Relaxed structures: MgZn2As2P4

One point defect at a time was put into MgZn2As2P4: Zn vacancy; Mg vacancy; As-on-Mg antisite. The perfect cell has 36 atoms. Its lattice was held, and the atoms relaxed.

MgZn2As2P4 (P-42m), relaxed in LDA:
{"group": "P-42m", "cell": {"a": 5.623, "c": 5.744}, "sites": [["As", "1a", 0, 0, 0], ["As", "1b", 0.5, 0.5, 0.5], ["Mg", "1c", 0, 0, 0.5], ["P", "4n", 0.2588, 0.2588, 0.2389], ["Zn", "2e", 0, 0.5, 0]]}

MgZn2As2P4 (P-42m), relaxed in r2SCAN+D4:
{"group": "P-42m", "cell": {"a": 5.687, "c": 5.768}, "sites": [["As", "1a", 0, 0, 0], ["As", "1b", 0.5, 0.5, 0.5], ["Mg", "1c", 0, 0, 0.5], ["P", "4n", 0.2575, 0.2575, 0.2408], ["Zn", "2e", 0, 0.5, 0]]}

A neutral Zn vacancy in MgZn2As2P4 (P-42m), 36-atom cell, relaxed in r2SCAN:
{"group": "I222", "cell": {"a": 11.423, "b": 11.423, "c": 11.593}, "sites": [["As", "4e", 0.1039, 0, 0], ["As", "4f", 0.2471, 0, 0.5], ["As", "8k", 0.0127, 0.2642, 0.2663], ["Mg", "8k", 0.2397, 0.0079, 0.76], ["P", "8k", 0.108, 0.1289, 0.6274], ["P", "8k", 0.1263, 0.3763, 0.3887], ["P", "8k", 0.1296, 0.1593, 0.1406], ["P", "8k", 0.1352, 0.381, 0.8851], ["Zn", "2b", 0, 0.5, 0.5], ["Zn", "2c", 0, 0, 0.5], ["Zn", "2d", 0, 0.5, 0], ["Zn", "8k", 0.2371, 0.2479, 0.5078]]}

A neutral Zn vacancy in MgZn2As2P4 (P-42m), 36-atom cell, relaxed in LDA:
{"group": "I222", "cell": {"a": 11.245, "b": 11.245, "c": 11.488}, "sites": [["As", "4e", 0.1062, 0, 0], ["As", "4f", 0.2466, 0, 0.5], ["As", "8k", 0.0093, 0.2668, 0.2642], ["Mg", "8k", 0.2428, 0.0049, 0.7582], ["P", "8k", 0.1139, 0.1282, 0.6229], ["P", "8k", 0.1266, 0.378, 0.3898], ["P", "8k", 0.1276, 0.3773, 0.8813], ["P", "8k", 0.1314, 0.1609, 0.1406], ["Zn", "2b", 0, 0.5, 0.5], ["Zn", "2c", 0, 0, 0.5], ["Zn", "2d", 0, 0.5, 0], ["Zn", "8k", 0.2434, 0.2475, 0.5005]]}

A neutral Mg vacancy in MgZn2As2P4 (P-42m), 36-atom cell, relaxed in r2SCAN:
{"group": "I-42m", "cell": {"a": 11.423, "c": 11.593}, "sites": [["As", "4d", 0, 0.5, 0.25], ["As", "4e", 0, 0, 0.3247], ["As", "8i", 0.2486, 0.2486, 0.5002], ["Mg", "2a", 0, 0, 0], ["Mg", "4c", 0, 0.5, 0], ["P", "8i", 0.1349, 0.1349, 0.1194], ["P", "8i", 0.1391, 0.1391, 0.6432], ["P", "16j", 0.1231, 0.372, 0.3661], ["Zn", "16j", 0.0068, 0.2472, 0.2381]]}

A neutral Mg vacancy in MgZn2As2P4 (P-42m), 36-atom cell, relaxed in LDA:
{"group": "I-42m", "cell": {"a": 11.245, "c": 11.488}, "sites": [["As", "4d", 0, 0.5, 0.25], ["As", "4e", 0, 0, 0.3176], ["As", "8i", 0.2498, 0.2498, 0.001], ["Mg", "2a", 0, 0, 0], ["Mg", "4c", 0, 0.5, 0], ["P", "8i", 0.1322, 0.1322, 0.1253], ["P", "8i", 0.1415, 0.1415, 0.6448], ["P", "16j", 0.1245, 0.3701, 0.3676], ["Zn", "16j", 0.0043, 0.2483, 0.2407]]}

A neutral As-on-Mg antisite in MgZn2As2P4 (P-42m), 36-atom cell, relaxed in r2SCAN:
{"group": "I-42m", "cell": {"a": 11.423, "c": 11.593}, "sites": [["As", "2b", 0, 0, 0.5], ["As", "4d", 0, 0.5, 0.25], ["As", "4e", 0, 0, 0.2322], ["As", "8i", 0.2421, 0.2421, 0.49], ["Mg", "2a", 0, 0, 0], ["Mg", "4c", 0, 0.5, 0], ["P", "8i", 0.1147, 0.1147, 0.6409], ["P", "8i", 0.1388, 0.1388, 0.1114], ["P", "16j", 0.1273, 0.3682, 0.8685], ["Zn", "16j", 0.0168, 0.2516, 0.2393]]}

A neutral As-on-Mg antisite in MgZn2As2P4 (P-42m), 36-atom cell, relaxed in LDA:
{"group": "I-42m", "cell": {"a": 11.245, "c": 11.488}, "sites": [["As", "2b", 0, 0, 0.5], ["As", "4d", 0, 0.5, 0.25], ["As", "4e", 0, 0, 0.2328], ["As", "8i", 0.242, 0.242, 0.4935], ["Mg", "2a", 0, 0, 0], ["Mg", "4c", 0, 0.5, 0], ["P", "8i", 0.1192, 0.1192, 0.6368], ["P", "8i", 0.1364, 0.1364, 0.1179], ["P", "16j", 0.1282, 0.368, 0.8683], ["Zn", "16j", 0.0116, 0.2504, 0.2438]]}

A neutral As-on-Mg antisite in MgZn2As2P4 (P-42m), 36-atom cell, relaxed in r2SCAN+D4:
{"group": "I-42m", "cell": {"a": 11.375, "c": 11.537}, "sites": [["As", "2b", 0, 0, 0.5], ["As", "4d", 0, 0.5, 0.25], ["As", "4e", 0, 0, 0.2315], ["As", "8i", 0.2412, 0.2412, 0.4908], ["Mg", "2a", 0, 0, 0], ["Mg", "4c", 0, 0.5, 0], ["P", "8i", 0.1154, 0.1154, 0.6401], ["P", "8i", 0.1388, 0.1388, 0.1116], ["P", "16j", 0.1278, 0.3684, 0.8688], ["Zn", "16j", 0.0158, 0.2513, 0.2396]]}
